Relaxed structures from a DFT study of an O vacancy near the interface of amorphous HfO2 on amorphous InGaZn4O7

They can include metastable forms and reference structures, such as a clean host or a free molecule. Learned potentials proposed many of the starting structures, and made any amorphous part.

A periodic cell (Ga11Hf40In11O156Zn44, charge +2), relaxed in r2SCAN:
262
Lattice="11 0 0 0 11 0 0 0 26.5684" pbc="T T T"
O 4.398 8.523 0.042
O 10.937 7.061 0.538
O 2.942 6.366 0.594
In 1.481 2.494 0.836
O 6.732 8.923 0.943
O 9.714 9.446 0.885
Zn 7.331 7.077 1.115
Zn 0.119 10.764 1.076
O 1.893 9.935 1.213
O 6.17 5.512 1.308
Zn 5.874 1.743 1.448
O 1.221 4.447 1.428
Zn 2.875 8.312 1.374
O 5.151 10.927 1.498
In 7.969 10.455 1.595
O 10.848 1.537 2.019
Zn 4.413 5.965 1.962
Zn 3.3 0.009 2.106
Zn 10.156 7.863 2.187
O 7.786 1.399 2.285
O 2.611 1.808 2.459
Zn 5.506 9.111 2.545
O 5.374 3.211 2.571
O 8.882 4.085 2.68
Zn 6.909 4.325 2.704
Ga 9.28 2.32 2.774
O 8.408 7.218 2.785
O 4.18 7.767 2.824
Zn 1.438 5.143 3.177
O 3.422 5.389 3.588
O 0.099 6.492 3.642
O 7.021 9.925 3.595
Zn 0.963 1.808 3.72
In 3.714 3.179 3.737
O 10.243 9.154 3.913
O 3.964 10.541 3.975
In 9.029 5.672 4.126
Zn 5.759 0.216 4.392
O 1.693 3.503 4.41
O 9.941 1.846 4.514
Zn 8.194 8.656 4.456
O 7.072 4.848 4.623
Ga 3.58 7.012 4.595
O 2.17 8.339 4.569
Zn 10.122 10.913 4.74
Ga 0.385 7.935 4.775
O 5.004 2.04 5.043
O 1.265 0.281 5.106
Ga 2.732 10.01 5.174
Zn 6.351 3.337 5.493
O 8.264 7.167 5.678
O 5.043 7.377 5.659
Zn 1.049 4.664 5.901
O 10.049 4.938 5.864
Zn 9.557 3.044 6.106
Zn 6.507 6.125 6.074
O 8.892 10.37 6.137
O 2.384 6.075 6.25
O 5.999 10.831 6.389
O 0.083 7.919 6.588
Ga 1.175 1.327 6.663
O 7.76 2.4 6.744
Zn 5.37 8.961 6.717
Zn 4.665 1.287 6.788
O 0.46 2.98 6.929
O 5.355 4.502 6.895
O 3.288 9.479 6.894
Ga 7.681 0.483 6.954
In 9.469 6.546 7.327
O 2.846 1.119 7.428
Zn 10.193 9.547 7.399
Zn 3.698 5.276 7.485
Zn 1.982 7.649 7.552
O 0.109 0.276 7.747
O 7.654 5.486 7.983
O 6.359 8.328 8.328
In 6.59 3.63 8.427
O 5.228 2.005 8.524
Ga 2.657 10.448 8.487
Zn 0.642 3.88 8.719
O 10.712 5.585 8.748
O 7.698 0.258 8.773
O 3.491 6.89 8.84
O 9.41 8.379 8.802
O 2.606 4.148 8.9
O 1.47 9.062 8.874
Zn 3.313 2.354 9.22
Zn 4.635 8.36 9.391
Ga 0.237 0.92 9.48
Zn 5.756 0.52 9.626
In 6.736 6.452 9.571
O 4.196 10.243 9.62
O 10.69 2.6 9.835
In 7.73 9.338 9.832
O 2.044 0.76 9.864
O 5.342 4.91 10.059
In 10.959 8.942 10.349
O 7.354 3.107 10.431
Zn 8.258 1.335 10.464
In 3.283 5.524 10.457
Ga 10.275 5.921 10.474
O 10.114 10.879 10.451
O 6.06 7.999 10.822
O 8.417 6.137 10.887
O 4.045 2.132 11.068
O 6.895 10.957 11.123
O 0.512 7.107 11.164
Zn 5.558 3.369 11.386
In 3.333 10.993 11.546
Zn 8.4 4.27 11.629
O 8.951 8.887 11.581
O 10.389 4.561 11.74
Zn 10.747 2.64 11.794
O 1.579 9.808 11.99
O 2.26 4.646 12.101
O 3.684 6.916 12.142
O 9.068 1.598 12.318
Zn 2.03 7.963 12.268
Zn 9.439 10.631 12.34
Zn 2.7 2.71 12.384
Zn 8.309 7.362 12.547
Ga 5.179 7.952 12.479
O 4.721 9.725 12.648
O 1.003 1.832 12.997
Zn 6.399 10.771 12.981
Zn 0.548 5.508 13.06
O 5.126 4.063 13.196
O 6.521 7.1 13.441
O 3.694 0.946 13.467
O 8.15 4.119 13.574
Zn 3.461 5.163 13.638
O 6.474 1.64 13.722
Zn 1.055 10.864 13.713
Ga 8.209 2.271 13.854
O 9.53 6.637 13.91
O 1.317 7.188 13.91
Zn 6.47 5.146 13.983
O 10.177 10.038 14.061
O 2.93 3.224 14.393
Zn 10.611 8.149 14.415
O 7.205 9.645 14.408
O 10.929 4.241 14.588
Zn 4.085 10.289 14.605
Hf 4.766 2.262 14.662
O 4.509 8.258 14.909
O 2.212 9.774 14.93
Hf 1.112 2.681 14.989
O 9.256 1.562 15.182
Hf 9.27 5.166 15.3
O 3.102 5.836 15.458
Hf 2.564 7.802 15.481
Hf 6.538 7.928 15.521
O 0.902 0.834 15.63
O 7.332 5.985 15.612
Hf 8.747 10.406 15.551
O 4.593 0.738 16.059
O 5.121 3.803 16.052
O 8.117 3.726 16.24
O 0.502 8.326 16.241
O 8.728 8.467 16.219
O 7.248 0.617 16.335
O 1.828 3.449 16.768
Hf 1.371 10.358 16.945
O 5.417 6.598 17.001
Hf 3.458 4.701 17.12
O 9.957 5.814 17.134
O 5.976 9.142 17.051
Hf 8.586 1.945 17.218
Hf 6.607 4.819 17.336
O 2.871 8.858 17.28
O 9.694 0.074 17.37
Hf 5.761 0.142 17.619
Hf 10.201 7.756 17.657
O 1.911 0.833 18.105
O 10.183 2.94 18.061
Hf 4.53 7.966 18.18
O 3.041 6.313 18.319
O 4.999 4.345 18.512
Hf 1.104 2.56 18.56
O 7.583 3.25 18.579
O 0.238 9.53 18.589
O 7.727 5.954 18.71
O 7.594 0.58 18.833
O 8.783 8.598 18.896
O 4.734 9.915 18.946
O 2.562 3.872 19.099
O 5.129 1.542 19.159
Hf 9.261 4.656 19.166
O 0.479 7.068 19.272
Hf 9.376 10.529 19.484
O 5.643 7.423 19.81
O 0.162 4.386 20.046
Hf 1.855 5.693 20.036
Hf 4.315 3.244 20.083
Hf 7.714 7.569 20.25
Hf 1.107 8.803 20.332
O 0.833 1.844 20.432
Hf 7.337 2.022 20.469
O 9.215 1.237 20.626
O 2.462 10.315 20.555
Hf 4.417 10.983 20.555
O 8.725 3.667 20.767
O 2.736 7.555 20.76
O 9.108 6.301 20.867
O 10.891 10.32 21.003
O 5.983 3.498 21.094
O 3.454 1.672 21.241
O 3.515 4.939 21.223
O 8.381 9.526 21.18
O 6.276 0.449 21.322
Hf 10.37 2.748 21.533
Hf 4.711 7.349 21.664
Hf 1.682 0.669 21.892
O 4.753 9.432 21.864
O 0.018 7.998 22.022
O 6.775 7.939 22.122
O 1.258 5.817 22.218
O 5.752 5.861 22.608
O 7.606 2.341 22.695
Hf 10.018 6.096 22.689
Hf 6.638 9.976 22.654
O 1.514 3.044 22.751
Hf 9.965 9.81 22.804
O 10.833 1.093 22.876
Hf 6.472 4.022 23.044
O 1.637 9.699 23.037
O 10.249 4.07 23.066
Hf 2.758 4.492 23.067
O 3.632 7.316 23.37
Hf 1.618 7.641 23.376
O 8.178 5.405 23.518
O 4.518 3.437 23.587
O 8.992 7.985 23.614
O 8.317 10.741 23.557
O 2.331 0.945 23.861
Hf 7.068 7.05 24.096
O 5.72 0.548 24.199
Hf 0.51 2.328 24.522
O 0.025 6.704 24.509
O 6.149 8.878 24.465
Hf 7.719 1.401 24.615
O 2.418 5.619 24.724
O 10.735 9.669 24.742
Zn 9.129 4.028 24.836
Hf 4.069 1.825 24.859
O 9.539 2.023 25.018
O 7.167 3.466 25.004
Hf 1.851 10.334 25.098
O 5.614 6.018 25.22
O 2.112 8.303 25.253
Hf 3.902 7.038 25.441
O 2.369 2.918 25.511
O 10.97 4.05 25.65
Hf 9.88 8.073 25.659
O 3.685 10.972 25.76
O 8.163 7.085 25.892
O 0.806 0.857 26.063
Hf 5.569 10.114 26.058
O 7.289 0.302 26.296
Zn 5.925 4.327 26.307
Hf 1.074 5.598 26.333
O 5.066 2.556 26.393

A periodic cell (Ga11Hf40In11O156Zn44), relaxed in r2SCAN:
262
Lattice="11 0 0 0 11 0 0 0 26.5684" pbc="T T T"
O 4.398 8.516 0.014
O 10.928 7.054 0.525
O 2.942 6.35 0.579
In 1.485 2.493 0.848
O 6.721 8.923 0.945
O 9.715 9.44 0.865
Zn 7.33 7.079 1.124
O 1.905 9.933 1.118
Zn 0.113 10.765 1.093
O 6.169 5.515 1.286
O 1.205 4.449 1.414
Zn 2.894 8.313 1.385
Zn 5.863 1.743 1.469
O 5.149 10.928 1.475
In 7.974 10.444 1.61
O 10.843 1.538 2.003
Zn 4.417 5.946 1.972
Zn 3.3 0.002 2.101
Zn 10.151 7.858 2.195
O 7.778 1.406 2.251
O 2.611 1.794 2.455
O 5.338 3.238 2.529
Zn 5.509 9.103 2.584
O 8.871 4.09 2.654
Zn 6.896 4.321 2.701
Ga 9.269 2.326 2.769
O 8.4 7.219 2.768
O 4.179 7.756 2.801
Zn 1.422 5.142 3.175
O 3.411 5.38 3.571
O 0.09 6.502 3.614
O 7.025 9.933 3.591
Zn 0.952 1.805 3.724
In 3.711 3.179 3.756
O 10.249 9.159 3.889
O 3.975 10.517 3.949
In 9.017 5.679 4.119
Zn 5.762 0.226 4.399
O 1.672 3.508 4.384
O 9.932 1.846 4.498
O 2.17 8.338 4.526
Zn 8.207 8.705 4.522
O 7.061 4.85 4.604
Ga 3.557 6.981 4.62
Zn 10.137 10.914 4.74
Ga 0.387 7.936 4.761
O 5.016 2.037 5.028
O 1.267 0.274 5.092
Ga 2.737 9.999 5.162
Zn 6.37 3.335 5.508
O 5.056 7.381 5.617
O 8.267 7.166 5.67
O 10.056 4.942 5.847
Zn 1.054 4.666 5.891
Zn 9.566 3.045 6.106
Zn 6.507 6.123 6.076
O 8.883 10.323 6.106
O 2.411 6.079 6.211
O 5.995 10.823 6.385
O 0.101 7.915 6.577
Ga 1.181 1.323 6.656
O 7.774 2.381 6.73
Zn 5.367 8.947 6.707
Zn 4.676 1.298 6.789
Ga 7.689 0.464 6.935
O 0.47 2.982 6.917
O 5.366 4.5 6.896
O 3.28 9.452 6.883
In 9.478 6.54 7.323
O 2.851 1.096 7.415
Zn 10.209 9.54 7.392
Zn 3.697 5.258 7.483
Zn 1.991 7.655 7.544
O 0.081 0.291 7.729
O 7.678 5.474 7.973
O 6.361 8.313 8.314
In 6.624 3.606 8.418
O 5.224 2.001 8.535
Ga 2.67 10.442 8.482
Zn 0.645 3.878 8.708
O 7.708 0.245 8.76
O 10.736 5.594 8.755
O 3.473 6.887 8.828
O 9.427 8.379 8.803
O 2.608 4.139 8.894
O 1.465 9.073 8.874
Zn 3.319 2.351 9.222
Zn 4.639 8.348 9.365
Ga 0.239 0.921 9.466
Zn 5.774 0.496 9.602
In 6.733 6.432 9.556
O 4.202 10.233 9.624
O 10.685 2.602 9.833
In 7.732 9.322 9.818
O 2.047 0.763 9.857
O 5.331 4.912 10.089
In 10.955 8.938 10.343
Zn 8.27 1.334 10.448
O 7.357 3.099 10.455
In 3.274 5.522 10.451
Ga 10.28 5.919 10.476
O 10.126 10.889 10.461
O 6.059 7.999 10.814
O 8.419 6.14 10.896
O 4.029 2.135 11.093
O 6.912 10.958 11.123
O 0.51 7.107 11.195
Zn 5.552 3.368 11.381
In 3.349 0.001 11.542
Zn 8.399 4.272 11.627
O 8.957 8.891 11.593
Zn 10.743 2.637 11.783
O 10.385 4.562 11.755
O 1.598 9.821 12.019
O 2.246 4.659 12.123
O 3.689 6.902 12.194
O 9.074 1.598 12.333
Zn 2.039 7.967 12.261
Zn 9.434 10.634 12.335
Zn 2.681 2.729 12.38
Zn 8.306 7.36 12.536
Ga 5.185 7.956 12.453
O 4.729 9.727 12.677
O 0.994 1.845 13.015
Zn 0.566 5.516 13.047
Zn 6.413 10.771 12.971
O 5.133 4.052 13.226
O 3.687 0.948 13.498
O 6.513 7.116 13.456
O 8.161 4.128 13.597
Zn 3.477 5.189 13.63
O 6.478 1.632 13.748
Zn 1.065 10.874 13.71
Ga 8.21 2.274 13.852
O 9.512 6.658 13.934
O 1.315 7.209 13.922
Zn 6.479 5.163 13.962
O 10.178 10.052 14.078
O 2.929 3.24 14.408
Zn 10.616 8.164 14.395
O 7.2 9.649 14.429
O 10.936 4.264 14.61
Zn 4.085 10.293 14.613
Hf 4.762 2.268 14.658
Hf 1.112 2.695 14.985
O 4.498 8.274 14.967
O 2.206 9.797 14.967
O 9.245 1.573 15.199
Hf 9.265 5.174 15.296
O 3.096 5.846 15.475
Hf 2.553 7.811 15.492
Hf 6.531 7.932 15.526
O 7.323 5.99 15.624
Hf 8.745 10.406 15.554
O 0.892 0.858 15.651
O 4.596 0.749 16.081
O 5.113 3.799 16.081
O 0.489 8.335 16.248
O 8.721 8.474 16.238
O 8.119 3.739 16.263
O 7.25 0.613 16.352
O 1.822 3.457 16.781
Hf 1.351 10.367 16.947
O 5.412 6.596 17.015
Hf 3.455 4.7 17.121
O 9.95 5.817 17.149
O 5.979 9.143 17.072
Hf 8.583 1.948 17.22
Hf 6.598 4.821 17.337
O 2.845 8.853 17.309
O 9.7 0.078 17.378
Hf 5.758 0.144 17.625
Hf 10.191 7.76 17.658
O 1.912 0.83 18.117
O 10.179 2.937 18.073
Hf 4.52 7.972 18.18
O 3.039 6.308 18.332
O 4.995 4.356 18.531
Hf 1.103 2.557 18.56
O 7.575 3.248 18.589
O 0.226 9.532 18.601
O 7.718 5.954 18.72
O 7.596 0.58 18.845
O 8.775 8.601 18.901
O 4.722 9.921 18.952
O 2.559 3.865 19.11
O 5.125 1.546 19.168
Hf 9.258 4.658 19.159
O 0.48 7.072 19.276
Hf 9.374 10.531 19.491
O 5.636 7.432 19.809
O 0.16 4.389 20.042
Hf 1.853 5.694 20.035
Hf 4.315 3.248 20.088
Hf 7.708 7.569 20.25
Hf 1.107 8.804 20.333
O 0.837 1.846 20.437
Hf 7.339 2.028 20.473
O 9.217 1.239 20.632
O 2.462 10.317 20.561
Hf 4.415 10.987 20.562
O 8.727 3.669 20.764
O 2.736 7.558 20.762
O 9.108 6.307 20.863
O 10.894 10.324 21.01
O 5.983 3.499 21.099
O 3.513 4.94 21.224
O 8.381 9.529 21.181
O 6.276 0.453 21.322
O 3.454 1.672 21.256
Hf 10.373 2.752 21.534
Hf 4.71 7.354 21.663
Hf 1.679 0.665 21.904
O 4.753 9.438 21.869
O 0.018 8 22.017
O 6.773 7.945 22.119
O 1.257 5.817 22.211
O 5.756 5.861 22.584
O 7.606 2.351 22.694
Hf 10.016 6.104 22.686
Hf 6.641 9.983 22.658
O 1.508 3.039 22.754
Hf 9.967 9.811 22.81
O 10.83 1.094 22.877
Hf 6.472 4.028 23.049
O 10.243 4.085 23.049
O 1.644 9.693 23.043
Hf 2.752 4.487 23.064
O 3.634 7.313 23.37
Hf 1.619 7.642 23.375
O 8.177 5.412 23.512
O 8.323 10.754 23.547
O 4.516 3.439 23.581
O 8.988 7.993 23.607
O 2.318 0.937 23.872
Hf 7.067 7.055 24.095
O 5.73 0.549 24.179
Hf 0.517 2.31 24.532
O 0.018 6.707 24.497
O 6.164 8.884 24.459
Hf 7.716 1.401 24.623
O 2.41 5.611 24.711
O 10.737 9.666 24.738
Zn 9.139 4.027 24.827
Hf 4.072 1.819 24.851
O 9.54 2.022 25.011
O 7.18 3.472 25.003
Hf 1.86 10.321 25.136
O 5.613 6.003 25.193
O 2.105 8.282 25.252
Hf 3.9 7.02 25.442
O 2.38 2.91 25.516
O 10.979 4.049 25.626
Hf 9.874 8.077 25.665
O 3.702 10.966 25.738
O 8.155 7.09 25.883
O 0.801 0.855 26.06
Hf 5.58 10.107 26.07
O 7.315 0.274 26.277
Zn 5.935 4.316 26.318
Hf 1.073 5.6 26.333
O 5.093 2.533 26.367

A periodic cell (Ga11Hf40In11O156Zn44, charge +1, net moment 1 μB), relaxed in r2SCAN:
262
Lattice="11 0 0 0 11 0 0 0 26.5684" pbc="T T T"
O 4.398 8.519 0.029
O 10.933 7.058 0.532
O 2.942 6.358 0.586
In 1.483 2.493 0.842
O 6.726 8.922 0.945
O 9.714 9.443 0.875
Zn 7.331 7.078 1.121
Zn 0.115 10.765 1.084
O 1.9 9.935 1.159
O 6.17 5.514 1.297
O 1.213 4.448 1.421
Zn 2.886 8.313 1.381
Zn 5.869 1.742 1.459
O 5.15 10.927 1.486
In 7.971 10.449 1.604
O 10.845 1.538 2.011
Zn 4.415 5.956 1.968
Zn 3.299 0.005 2.102
Zn 10.154 7.861 2.191
O 7.782 1.402 2.268
O 2.61 1.801 2.457
O 5.356 3.224 2.55
Zn 5.507 9.106 2.565
O 8.876 4.088 2.668
Zn 6.902 4.323 2.704
Ga 9.274 2.323 2.772
O 8.403 7.219 2.778
O 4.178 7.762 2.814
Zn 1.43 5.142 3.176
O 3.416 5.383 3.579
O 0.094 6.497 3.627
O 7.022 9.929 3.593
Zn 0.957 1.806 3.722
In 3.712 3.179 3.746
O 10.246 9.157 3.901
O 3.968 10.529 3.961
In 9.023 5.676 4.123
Zn 5.759 0.221 4.396
O 1.683 3.505 4.397
O 9.937 1.846 4.506
O 2.169 8.339 4.546
Zn 8.201 8.681 4.491
O 7.067 4.849 4.614
Ga 3.567 6.994 4.609
Zn 10.129 10.913 4.741
Ga 0.385 7.935 4.768
O 5.009 2.038 5.035
O 1.265 0.277 5.099
Ga 2.734 10.005 5.168
Zn 6.361 3.335 5.502
O 5.05 7.379 5.638
O 8.266 7.167 5.674
Zn 1.052 4.665 5.896
O 10.053 4.94 5.856
Zn 9.561 3.045 6.107
Zn 6.507 6.124 6.076
O 8.885 10.343 6.12
O 2.4 6.078 6.227
O 5.996 10.827 6.387
O 0.093 7.917 6.582
Ga 1.177 1.325 6.659
O 7.767 2.389 6.737
Zn 5.369 8.954 6.712
Zn 4.67 1.293 6.789
Ga 7.685 0.472 6.944
O 0.466 2.982 6.923
O 5.359 4.5 6.896
O 3.283 9.465 6.888
In 9.474 6.543 7.325
O 2.848 1.107 7.421
Zn 10.201 9.543 7.395
Zn 3.697 5.267 7.484
Zn 1.987 7.654 7.547
O 0.09 0.286 7.736
O 7.666 5.479 7.978
O 6.361 8.321 8.321
In 6.606 3.618 8.423
O 5.225 2.002 8.53
Ga 2.663 10.445 8.484
Zn 0.643 3.879 8.714
O 7.702 0.251 8.767
O 10.723 5.59 8.752
O 3.48 6.889 8.834
O 9.419 8.379 8.803
O 2.607 4.144 8.897
O 1.465 9.07 8.872
Zn 3.315 2.352 9.222
Zn 4.638 8.354 9.377
Ga 0.237 0.921 9.472
Zn 5.765 0.507 9.612
In 6.735 6.442 9.563
O 4.198 10.238 9.622
O 10.687 2.601 9.835
In 7.731 9.33 9.825
O 2.045 0.762 9.861
O 5.336 4.911 10.073
In 10.957 8.941 10.346
O 7.355 3.103 10.444
Zn 8.263 1.334 10.457
In 3.278 5.523 10.454
Ga 10.278 5.92 10.476
O 10.119 10.884 10.456
O 6.059 7.999 10.817
O 8.418 6.138 10.892
O 4.036 2.134 11.081
O 6.903 10.957 11.123
O 0.512 7.108 11.179
Zn 5.554 3.369 11.384
In 3.341 10.998 11.544
Zn 8.399 4.271 11.628
O 8.954 8.889 11.588
O 10.387 4.562 11.748
Zn 10.745 2.638 11.788
O 1.588 9.814 12.005
O 2.252 4.652 12.112
O 3.686 6.908 12.169
O 9.071 1.597 12.326
Zn 2.034 7.965 12.266
Zn 9.437 10.632 12.338
Zn 2.689 2.719 12.383
Zn 8.307 7.361 12.542
Ga 5.182 7.953 12.464
O 4.725 9.725 12.663
O 0.998 1.838 13.006
Zn 6.406 10.77 12.976
Zn 0.557 5.511 13.054
O 5.129 4.057 13.211
O 6.516 7.107 13.448
O 3.69 0.946 13.483
O 8.155 4.123 13.586
Zn 3.469 5.177 13.633
O 6.475 1.636 13.735
Zn 1.06 10.868 13.712
Ga 8.209 2.272 13.853
O 9.52 6.647 13.922
O 1.315 7.198 13.917
Zn 6.474 5.154 13.973
O 10.178 10.044 14.069
O 2.929 3.232 14.4
Zn 10.613 8.156 14.407
O 7.202 9.646 14.419
O 10.932 4.252 14.599
Zn 4.084 10.29 14.61
Hf 4.764 2.264 14.66
O 4.503 8.265 14.94
O 2.208 9.784 14.949
Hf 1.112 2.687 14.987
O 9.251 1.567 15.19
Hf 9.268 5.17 15.297
O 3.099 5.84 15.466
Hf 2.558 7.806 15.488
Hf 6.534 7.929 15.524
O 0.897 0.845 15.639
O 7.327 5.987 15.618
Hf 8.746 10.406 15.553
O 4.594 0.743 16.07
O 5.117 3.8 16.066
O 0.495 8.33 16.245
O 8.725 8.47 16.228
O 7.249 0.614 16.343
O 8.117 3.732 16.252
O 1.825 3.452 16.774
Hf 1.36 10.362 16.946
O 5.414 6.596 17.009
Hf 3.457 4.7 17.12
O 9.954 5.815 17.142
O 5.978 9.142 17.062
Hf 8.585 1.946 17.219
Hf 6.603 4.82 17.336
O 2.857 8.855 17.296
O 9.698 0.075 17.373
Hf 5.76 0.143 17.622
Hf 10.195 7.758 17.658
O 1.91 0.831 18.11
O 10.181 2.938 18.067
Hf 4.524 7.968 18.18
O 3.039 6.31 18.324
O 4.997 4.35 18.521
Hf 1.103 2.558 18.561
O 7.579 3.249 18.584
O 0.232 9.53 18.595
O 7.723 5.954 18.715
O 7.595 0.58 18.838
O 8.778 8.599 18.898
O 4.728 9.918 18.949
O 2.561 3.868 19.104
O 5.127 1.544 19.163
Hf 9.26 4.657 19.162
O 0.479 7.07 19.274
Hf 9.376 10.529 19.487
O 5.64 7.427 19.81
O 0.161 4.387 20.044
Hf 1.854 5.694 20.035
Hf 4.315 3.246 20.086
Hf 7.711 7.569 20.251
Hf 1.107 8.803 20.332
O 0.836 1.845 20.436
Hf 7.338 2.025 20.471
O 9.216 1.238 20.628
O 2.462 10.316 20.558
Hf 4.416 10.985 20.559
O 8.726 3.668 20.765
O 2.737 7.557 20.759
O 9.108 6.304 20.865
O 10.893 10.322 21.007
O 5.983 3.498 21.097
O 3.455 1.672 21.249
O 3.514 4.939 21.223
O 8.382 9.527 21.18
O 6.277 0.451 21.321
Hf 10.372 2.75 21.533
Hf 4.711 7.352 21.664
Hf 1.681 0.666 21.899
O 4.753 9.435 21.868
O 0.019 8 22.019
O 6.774 7.943 22.121
O 1.258 5.817 22.214
O 5.755 5.861 22.596
O 7.606 2.346 22.694
Hf 10.017 6.1 22.687
Hf 6.639 9.98 22.657
O 1.513 3.043 22.753
Hf 9.966 9.811 22.807
O 10.832 1.094 22.876
Hf 6.473 4.025 23.046
O 1.642 9.696 23.041
O 10.247 4.078 23.057
Hf 2.756 4.491 23.065
O 3.633 7.313 23.37
Hf 1.618 7.642 23.376
O 8.178 5.409 23.515
O 4.518 3.438 23.584
O 8.99 7.989 23.611
O 8.32 10.748 23.552
O 2.324 0.941 23.867
Hf 7.068 7.052 24.096
O 5.725 0.548 24.189
Hf 0.514 2.319 24.527
O 0.022 6.705 24.503
O 6.156 8.88 24.462
Hf 7.718 1.401 24.62
O 2.414 5.615 24.718
O 10.736 9.667 24.74
Zn 9.134 4.027 24.831
Hf 4.071 1.823 24.855
O 9.54 2.023 25.014
O 7.174 3.469 25.003
Hf 1.856 10.328 25.119
O 5.613 6.01 25.206
O 2.11 8.292 25.253
Hf 3.901 7.029 25.442
O 2.376 2.914 25.514
O 10.975 4.05 25.638
Hf 9.877 8.075 25.662
O 3.695 10.97 25.749
O 8.159 7.087 25.888
O 0.803 0.857 26.062
Hf 5.575 10.11 26.065
O 7.303 0.287 26.286
Zn 5.93 4.322 26.313
Hf 1.073 5.599 26.334
O 5.082 2.544 26.379
